Tetragonal Sr5Si2Se from first principles

The formula and the starting structure were drawn at random, so another structure may well be more stable.

How was it computed?
We optimised the atoms and lattice with plane-wave PBEsol in GPAW, keeping the symmetry. We then ran r2SCAN+rVV10 (VASP) on the result. For comparison we relaxed it with the machine-learned potential PET-MAD-S 1.6.

Computing times, on virtual CPUs of a shared server
Method | k-points | One run
PBEsol (GPAW) | 9×9×3 | 2.4 min on 2 CPUs
r2SCAN+rVV10 (VASP) | 9×9×3 | not given
PET-MAD-S 1.6 | n/a | under 1 s on 1 CPU
One run is the wall time to compute the 8-atom cell from scratch, at fixed geometry with those k-points, plus any analysis of its bands, orbitals and charges, which differs between methods.

The density of states is a broadened average over interpolated bands, and can be 20% or more from the value at the Fermi level itself.

Where are the atoms?
{"space_group": "P4/mmm (No. 123)", "abc_angstrom": [4.627, 4.627, 12.163], "angles": [90, 90, 90], "sites": [["Si", "2g", 0, 0, 0.1882], ["Se", "1d", 0.5, 0.5, 0.5], ["Sr", "2h", 0.5, 0.5, 0.2579], ["Sr", "2f", 0, 0.5, 0], ["Sr", "1b", 0, 0, 0.5]]}

What is known of its stability?
At 0 K, PET-MAD-S 1.6 finds no imaginary vibration in a supercell of 32 atoms.

What does the calculation predict?
Property | Method and value
Formation energy (eV/atom) | PBEsol gives −0.600, PET-MAD-S 1.6 gives −0.719
Bulk modulus (GPa) | PET-MAD-S 1.6 gives 31
Density of states within 0.4 eV of E_F (states/eV per atom) | PBEsol gives 0.65, r2SCAN+rVV10 gives 0.59